Relaxed structures: Fm-3m Mg2Si(111) on P-4m2 Ga2AsP(100) [zincblende (110)]

5 cells of Mg2Si(111) on 4 of Ga2AsP(100), with [1-21] along [010]; the film is strained by +1.1% and −0.5% in the plane and +0.0% along its normal. The learned potential PET-MAD placed the film on the substrate, for up to three pairs of terminations. DFT then relaxed up to 6 Å on each side of the interface, with the rest of the substrate held and the rest of the film rigid, and the same atoms of each slab alone.

The interface (24 As, 48 Ga, 70 Mg, 24 P and 35 Si atoms), relaxed in r2SCAN+rVV10:
201
Lattice="-7.8245 0 0 -3.9122 -11.1223 0 0 0 60.48" pbc="T T F"
As -7.824 -10.952 6.579
As -3.912 -10.952 6.579
As -7.824 -5.391 6.579
As -3.912 -5.391 6.579
Ga -9.781 -6.575 7.314
Ga -5.869 -6.575 7.314
Ga -5.869 -1.014 7.314
Ga -1.956 -1.014 7.314
Ga -7.818 -9.688 8.701
Ga -3.906 -9.688 8.701
Ga -7.818 -4.126 8.701
Ga -3.906 -4.126 8.701
P -9.775 -8.339 8.848
P -5.863 -8.339 8.848
P -5.863 -2.777 8.848
P -1.951 -2.777 8.848
As -7.821 -11.084 10.74
As -3.908 -11.084 10.74
As -7.821 -5.523 10.74
As -3.908 -5.523 10.74
Ga -9.776 -6.972 10.798
Ga -5.864 -6.972 10.798
Ga -5.864 -1.411 10.798
Ga -1.952 -1.411 10.798
Ga -7.824 -9.683 12.726
Ga -3.912 -9.683 12.726
P -9.781 -8.342 12.726
P -5.868 -8.342 12.726
Ga -7.824 -4.122 12.726
Ga -3.912 -4.122 12.726
P -5.868 -2.781 12.726
P -1.956 -2.781 12.726
Ga -9.781 -7 14.682
Ga -5.868 -7 14.682
As -7.824 -5.561 14.682
As -3.912 -5.561 14.682
Ga -5.868 -1.439 14.682
Ga -1.956 -1.439 14.682
As -3.912 0 14.682
As 0 0 14.682
Ga -7.824 -9.683 16.638
Ga -3.912 -9.683 16.638
P -9.781 -8.342 16.638
P -5.868 -8.342 16.638
Ga -7.824 -4.122 16.638
Ga -3.912 -4.122 16.638
P -5.868 -2.781 16.638
P -1.956 -2.781 16.638
Ga -9.781 -7 18.594
Ga -5.868 -7 18.594
As -7.824 -5.561 18.594
As -3.912 -5.561 18.594
Ga -5.868 -1.439 18.594
Ga -1.956 -1.439 18.594
As -3.912 0 18.594
As 0 0 18.594
Ga -7.824 -9.683 20.55
Ga -3.912 -9.683 20.55
P -9.781 -8.342 20.55
P -5.868 -8.342 20.55
Ga -7.824 -4.122 20.55
Ga -3.912 -4.122 20.55
P -5.868 -2.781 20.55
P -1.956 -2.781 20.55
Ga -9.781 -7 22.506
Ga -5.868 -7 22.506
As -7.824 -5.561 22.506
As -3.912 -5.561 22.506
Ga -5.868 -1.439 22.506
Ga -1.956 -1.439 22.506
As -3.912 0 22.506
As 0 0 22.506
Ga -7.823 -9.663 24.431
P -9.793 -8.372 24.414
P -5.869 -8.333 24.436
P -5.879 -2.81 24.428
P -1.953 -2.792 24.425
Ga -3.928 -9.717 24.524
Ga -7.838 -4.156 24.53
Ga -3.907 -4.131 24.496
Ga -9.759 -7.027 26.323
Ga -5.894 -6.922 26.33
Ga -5.89 -1.471 26.356
Ga -1.966 -1.463 26.36
As -3.938 -0.037 26.357
As -3.879 -5.587 26.471
As -7.826 -0.022 26.538
As -7.866 -5.522 26.589
Ga -7.838 -9.411 27.966
P -5.851 -8.304 28.2
P -5.808 -2.778 28.265
P -2.063 -2.673 28.328
P -9.806 -8.211 28.387
Ga -3.939 -9.641 28.537
Ga -3.915 -4.221 28.513
Ga -7.864 -3.814 28.573
Mg -9.325 -6.032 30.074
Mg -1.667 -1.14 30.326
Mg -5.6 -7.6 30.533
Mg -9.297 -9.885 30.582
Mg -5.496 -3.094 30.693
Si -4.086 -5.416 31.002
Si -4.165 -9.971 31.126
Si -8.095 -3.412 31.254
Si -4.141 -0.969 31.43
Si -8.038 -7.753 31.59
Mg -2.822 -7.673 32.218
Mg -2.801 -3.306 32.18
Mg -6.796 -0.994 32.191
Mg -6.734 -9.964 32.282
Mg -6.846 -5.509 32.272
Mg -4.143 -5.438 34.03
Mg -4.138 -9.935 34.074
Mg -8.055 -3.309 34.058
Mg -4.144 -1.014 34.076
Mg -8.042 -7.716 34.175
Si -6.778 -1.046 34.947
Si -6.713 -9.936 35.026
Si -2.877 -7.695 34.952
Si -6.712 -5.47 35.004
Si -2.831 -3.263 34.96
Mg -9.354 -9.931 35.898
Mg -5.441 -7.707 35.898
Mg -9.354 -5.482 35.898
Mg -5.441 -3.258 35.898
Mg -1.529 -1.033 35.898
Mg -6.751 -9.93 37.724
Mg -2.839 -7.706 37.724
Mg -6.751 -5.481 37.724
Mg -2.839 -3.257 37.724
Mg -6.751 -1.032 37.724
Si -9.355 -9.931 38.637
Si -5.443 -7.706 38.637
Si -9.355 -5.482 38.637
Si -5.443 -3.257 38.637
Si -1.531 -1.033 38.637
Mg -4.137 -9.931 39.548
Mg -8.049 -7.707 39.548
Mg -4.137 -5.482 39.548
Mg -8.049 -3.258 39.548
Mg -4.137 -1.033 39.548
Mg -9.359 -9.93 41.374
Mg -5.447 -7.706 41.374
Mg -9.359 -5.481 41.374
Mg -5.447 -3.257 41.374
Mg -1.535 -1.032 41.374
Si -4.139 -9.931 42.287
Si -8.051 -7.706 42.287
Si -4.139 -5.482 42.287
Si -8.051 -3.257 42.287
Si -4.139 -1.033 42.287
Mg -6.745 -9.931 43.198
Mg -2.833 -7.707 43.198
Mg -6.745 -5.482 43.198
Mg -2.833 -3.258 43.198
Mg -6.745 -1.033 43.198
Mg -4.143 -9.93 45.024
Mg -8.055 -7.706 45.024
Mg -4.143 -5.481 45.024
Mg -8.055 -3.257 45.024
Mg -4.143 -1.032 45.024
Si -6.747 -9.931 45.937
Si -2.835 -7.706 45.937
Si -6.747 -5.482 45.937
Si -2.835 -3.257 45.937
Si -6.747 -1.033 45.937
Mg -9.354 -9.931 46.847
Mg -5.441 -7.707 46.847
Mg -9.354 -5.482 46.847
Mg -5.441 -3.258 46.847
Mg -1.529 -1.033 46.847
Mg -6.751 -9.93 48.674
Mg -2.839 -7.706 48.674
Mg -6.751 -5.481 48.674
Mg -2.839 -3.257 48.674
Mg -6.751 -1.032 48.674
Si -9.355 -9.93 49.566
Si -5.442 -7.706 49.566
Si -9.355 -5.481 49.566
Si -5.442 -3.257 49.566
Si -1.53 -1.032 49.566
Mg -4.136 -9.931 50.498
Mg -8.048 -7.706 50.498
Mg -4.136 -5.482 50.498
Mg -8.048 -3.257 50.498
Mg -4.136 -1.033 50.498
Mg -9.36 -9.931 52.276
Mg -5.448 -7.706 52.276
Mg -9.36 -5.482 52.276
Mg -5.448 -3.257 52.276
Mg -1.536 -1.033 52.276
Si -4.147 -9.93 53.266
Si -8.059 -7.706 53.266
Si -4.147 -5.481 53.266
Si -8.059 -3.257 53.266
Si -4.147 -1.032 53.266
Mg -6.752 -9.929 53.935
Mg -2.84 -7.704 53.935
Mg -6.752 -5.48 53.935
Mg -2.84 -3.255 53.935
Mg -6.752 -1.031 53.935

The strained slab of Fm-3m Mg2Si(111) alone (70 Mg and 35 Si atoms), relaxed in r2SCAN+rVV10:
105
Lattice="-7.8245 0 0 -3.9122 -11.1223 0 0 0 38.4" pbc="T T F"
Mg -9.361 -9.937 7.545
Mg -5.447 -7.713 7.545
Mg -9.361 -5.485 7.546
Mg -5.448 -3.265 7.546
Mg -1.535 -1.038 7.547
Si -4.141 -9.939 8.226
Si -8.053 -7.713 8.224
Si -4.139 -5.488 8.225
Si -8.053 -3.264 8.225
Si -4.141 -1.04 8.225
Mg -6.749 -9.937 9.217
Mg -2.837 -7.713 9.217
Mg -6.748 -5.488 9.217
Mg -2.836 -3.264 9.218
Mg -6.749 -1.039 9.218
Mg -4.148 -9.936 10.995
Mg -8.06 -7.712 10.994
Mg -4.147 -5.487 10.995
Mg -8.06 -3.263 10.996
Mg -4.147 -1.039 10.995
Si -6.753 -9.935 11.929
Si -2.84 -7.711 11.93
Si -6.753 -5.487 11.929
Si -2.841 -3.262 11.93
Si -6.752 -1.038 11.93
Mg -9.358 -9.936 12.818
Mg -5.446 -7.712 12.818
Mg -9.358 -5.487 12.818
Mg -5.446 -3.263 12.818
Mg -1.533 -1.038 12.818
Mg -6.755 -9.935 14.644
Mg -2.843 -7.711 14.644
Mg -6.755 -5.487 14.644
Mg -2.843 -3.262 14.644
Mg -6.755 -1.038 14.644
Si -9.36 -9.936 15.557
Si -5.447 -7.711 15.557
Si -9.36 -5.487 15.557
Si -5.447 -3.262 15.557
Si -1.535 -1.038 15.557
Mg -4.142 -9.936 16.468
Mg -8.054 -7.712 16.468
Mg -4.142 -5.487 16.468
Mg -8.054 -3.263 16.468
Mg -4.142 -1.038 16.468
Mg -9.364 -9.935 18.294
Mg -5.451 -7.711 18.294
Mg -9.364 -5.487 18.294
Mg -5.451 -3.262 18.294
Mg -1.539 -1.038 18.294
Si -4.143 -9.936 19.206
Si -8.056 -7.711 19.206
Si -4.143 -5.487 19.206
Si -8.056 -3.262 19.206
Si -4.143 -1.038 19.206
Mg -6.75 -9.936 20.117
Mg -2.838 -7.712 20.117
Mg -6.75 -5.487 20.117
Mg -2.838 -3.263 20.117
Mg -6.75 -1.038 20.117
Mg -4.147 -9.935 21.944
Mg -8.059 -7.711 21.944
Mg -4.147 -5.487 21.944
Mg -8.059 -3.262 21.944
Mg -4.147 -1.038 21.944
Si -6.751 -9.936 22.856
Si -2.839 -7.711 22.856
Si -6.752 -5.487 22.856
Si -2.839 -3.262 22.856
Si -6.752 -1.038 22.856
Mg -9.358 -9.936 23.767
Mg -5.446 -7.712 23.767
Mg -9.358 -5.487 23.767
Mg -5.446 -3.263 23.767
Mg -1.533 -1.038 23.767
Mg -6.755 -9.935 25.594
Mg -2.843 -7.711 25.594
Mg -6.755 -5.487 25.594
Mg -2.843 -3.262 25.594
Mg -6.755 -1.038 25.594
Si -9.359 -9.935 26.486
Si -5.447 -7.711 26.486
Si -9.359 -5.486 26.486
Si -5.447 -3.262 26.486
Si -1.535 -1.038 26.486
Mg -4.141 -9.936 27.418
Mg -8.053 -7.711 27.418
Mg -4.141 -5.487 27.418
Mg -8.053 -3.263 27.418
Mg -4.141 -1.038 27.418
Mg -9.365 -9.936 29.196
Mg -5.453 -7.711 29.196
Mg -9.365 -5.487 29.196
Mg -5.453 -3.262 29.196
Mg -1.54 -1.038 29.196
Si -4.151 -9.935 30.186
Si -8.064 -7.711 30.186
Si -4.151 -5.486 30.186
Si -8.064 -3.262 30.186
Si -4.151 -1.038 30.186
Mg -6.756 -9.934 30.855
Mg -2.844 -7.709 30.855
Mg -6.756 -5.485 30.855
Mg -2.844 -3.26 30.855
Mg -6.756 -1.036 30.855

The interface (24 As, 48 Ga, 70 Mg, 24 P and 35 Si atoms), relaxed in r2SCAN+rVV10:
201
Lattice="-7.8245 0 0 -3.9122 -11.1223 0 0 0 60.48" pbc="T T F"
P -9.78 -8.175 6.518
P -5.868 -8.175 6.518
P -5.868 -2.614 6.518
P -1.956 -2.614 6.518
Ga -7.826 -9.314 7.059
Ga -3.914 -9.314 7.059
Ga -7.826 -3.753 7.059
Ga -3.914 -3.753 7.059
Ga -9.775 -7.006 8.586
Ga -5.863 -7.006 8.586
As -7.82 -5.57 8.629
As -3.907 -5.57 8.629
Ga -5.863 -1.445 8.586
Ga -1.951 -1.445 8.586
As -7.82 -0.009 8.629
As -3.908 -0.009 8.629
Ga -7.823 -9.679 10.6
Ga -3.91 -9.679 10.6
P -9.779 -8.326 10.586
P -5.867 -8.326 10.586
Ga -7.823 -4.118 10.6
Ga -3.91 -4.118 10.6
P -5.867 -2.765 10.586
P -1.955 -2.765 10.586
Ga -9.781 -7 12.547
Ga -5.868 -7 12.547
As -7.824 -5.561 12.547
As -3.912 -5.561 12.547
Ga -5.868 -1.439 12.547
Ga -1.956 -1.439 12.547
As -3.912 0 12.547
As 0 0 12.547
Ga -7.824 -9.683 14.503
Ga -3.912 -9.683 14.503
P -9.781 -8.342 14.503
P -5.868 -8.342 14.503
Ga -7.824 -4.122 14.503
Ga -3.912 -4.122 14.503
P -5.868 -2.781 14.503
P -1.956 -2.781 14.503
Ga -9.781 -7 16.459
Ga -5.868 -7 16.459
As -7.824 -5.561 16.459
As -3.912 -5.561 16.459
Ga -5.868 -1.439 16.459
Ga -1.956 -1.439 16.459
As -3.912 0 16.459
As 0 0 16.459
Ga -7.824 -9.683 18.416
Ga -3.912 -9.683 18.416
P -9.781 -8.342 18.416
P -5.868 -8.342 18.416
Ga -7.824 -4.122 18.416
Ga -3.912 -4.122 18.416
P -5.868 -2.781 18.416
P -1.956 -2.781 18.416
Ga -9.781 -7 20.372
Ga -5.868 -7 20.372
As -7.824 -5.561 20.372
As -3.912 -5.561 20.372
Ga -5.868 -1.439 20.372
Ga -1.956 -1.439 20.372
As -3.912 0 20.372
As 0 0 20.372
Ga -7.824 -9.683 22.328
Ga -3.912 -9.683 22.328
P -9.781 -8.342 22.328
P -5.868 -8.342 22.328
Ga -7.824 -4.122 22.328
Ga -3.912 -4.122 22.328
P -5.868 -2.781 22.328
P -1.956 -2.781 22.328
Ga -5.862 -6.971 24.246
Ga -5.879 -1.418 24.249
As -7.827 -11.121 24.282
As -3.927 -11.121 24.276
Ga -9.797 -7.024 24.332
As -7.843 -5.57 24.284
As -3.902 -5.541 24.285
Ga -1.959 -1.454 24.332
Ga -7.856 -9.655 26.22
P -5.876 -8.367 26.172
Ga -7.847 -4.137 26.239
Ga -3.891 -4.086 26.234
P -5.89 -2.786 26.196
Ga -3.918 -9.729 26.26
P -9.816 -8.338 26.34
P -1.934 -2.758 26.35
Ga -5.963 -6.696 27.761
Ga -5.884 -1.07 27.773
As -7.776 -11.046 28.186
As -3.972 -5.473 28.2
Ga -9.837 -6.884 28.316
As -7.901 -5.408 28.333
As -3.961 -10.98 28.36
Ga -1.974 -1.464 28.426
Mg -3.509 -9.123 30.362
Mg -3.611 -4.408 30.505
Mg -7.313 -6.604 30.642
Mg -7.271 -2.188 30.579
Mg -7.495 -10.948 30.695
Si -2.147 -2.173 31.017
Si -10.011 -6.76 31.157
Si -6.058 -8.832 31.388
Si -6.075 -4.383 31.538
Si -6.085 -0.008 31.58
Mg -8.7 -4.4 32.163
Mg -4.764 -11.082 32.304
Mg -8.736 -8.851 32.329
Mg -4.738 -6.681 32.278
Mg -4.786 -2.197 32.349
Mg -6.087 -8.835 34.108
Mg -10.001 -6.671 34.121
Mg -9.991 -11.106 34.205
Mg -6.08 -4.405 34.162
Mg -2.163 -2.185 34.159
Si -8.726 -4.423 34.977
Si -4.806 -11.099 35.051
Si -8.69 -8.85 35.071
Si -4.757 -6.637 35.054
Si -4.736 -2.193 35.085
Mg -7.384 -11.089 35.965
Mg -3.472 -8.864 35.965
Mg -7.384 -6.64 35.965
Mg -3.472 -4.415 35.965
Mg -7.384 -2.191 35.965
Mg -4.781 -11.088 37.791
Mg -8.694 -8.864 37.791
Mg -4.781 -6.639 37.791
Mg -8.694 -4.415 37.791
Mg -4.782 -2.19 37.791
Si -7.386 -11.088 38.704
Si -3.474 -8.864 38.704
Si -7.386 -6.639 38.704
Si -3.474 -4.415 38.704
Si -7.386 -2.191 38.704
Mg -9.992 -11.089 39.615
Mg -6.08 -8.864 39.615
Mg -9.992 -6.64 39.615
Mg -6.08 -4.415 39.615
Mg -2.168 -2.191 39.615
Mg -7.39 -11.088 41.441
Mg -3.477 -8.864 41.441
Mg -7.39 -6.639 41.441
Mg -3.477 -4.415 41.441
Mg -7.39 -2.19 41.441
Si -9.994 -11.088 42.354
Si -6.082 -8.864 42.354
Si -9.994 -6.639 42.354
Si -6.082 -4.415 42.354
Si -2.169 -2.191 42.354
Mg -4.776 -11.089 43.265
Mg -8.688 -8.864 43.265
Mg -4.776 -6.64 43.265
Mg -8.688 -4.415 43.265
Mg -4.776 -2.191 43.265
Mg -9.998 -11.088 45.091
Mg -6.086 -8.864 45.091
Mg -9.998 -6.639 45.091
Mg -6.086 -4.415 45.091
Mg -2.173 -2.19 45.091
Si -4.778 -11.088 46.004
Si -8.69 -8.864 46.004
Si -4.778 -6.639 46.004
Si -8.69 -4.415 46.004
Si -4.778 -2.191 46.004
Mg -7.384 -11.089 46.915
Mg -3.472 -8.864 46.915
Mg -7.384 -6.64 46.915
Mg -3.472 -4.415 46.915
Mg -7.384 -2.191 46.915
Mg -4.781 -11.088 48.741
Mg -8.694 -8.864 48.741
Mg -4.781 -6.639 48.741
Mg -8.694 -4.415 48.741
Mg -4.782 -2.19 48.741
Si -7.385 -11.088 49.633
Si -3.473 -8.863 49.633
Si -7.385 -6.639 49.633
Si -3.473 -4.415 49.633
Si -7.385 -2.19 49.633
Mg -9.991 -11.088 50.565
Mg -6.079 -8.864 50.565
Mg -9.991 -6.639 50.565
Mg -6.079 -4.415 50.565
Mg -2.167 -2.191 50.565
Mg -7.391 -11.088 52.343
Mg -3.479 -8.864 52.343
Mg -7.391 -6.639 52.343
Mg -3.479 -4.415 52.343
Mg -7.391 -2.19 52.343
Si -10.002 -11.088 53.333
Si -6.09 -8.863 53.333
Si -10.002 -6.639 53.333
Si -6.09 -4.415 53.333
Si -2.178 -2.19 53.333
Mg -4.783 -11.086 54.002
Mg -8.695 -8.862 54.002
Mg -4.783 -6.638 54.002
Mg -8.695 -4.413 54.002
Mg -4.783 -2.189 54.002
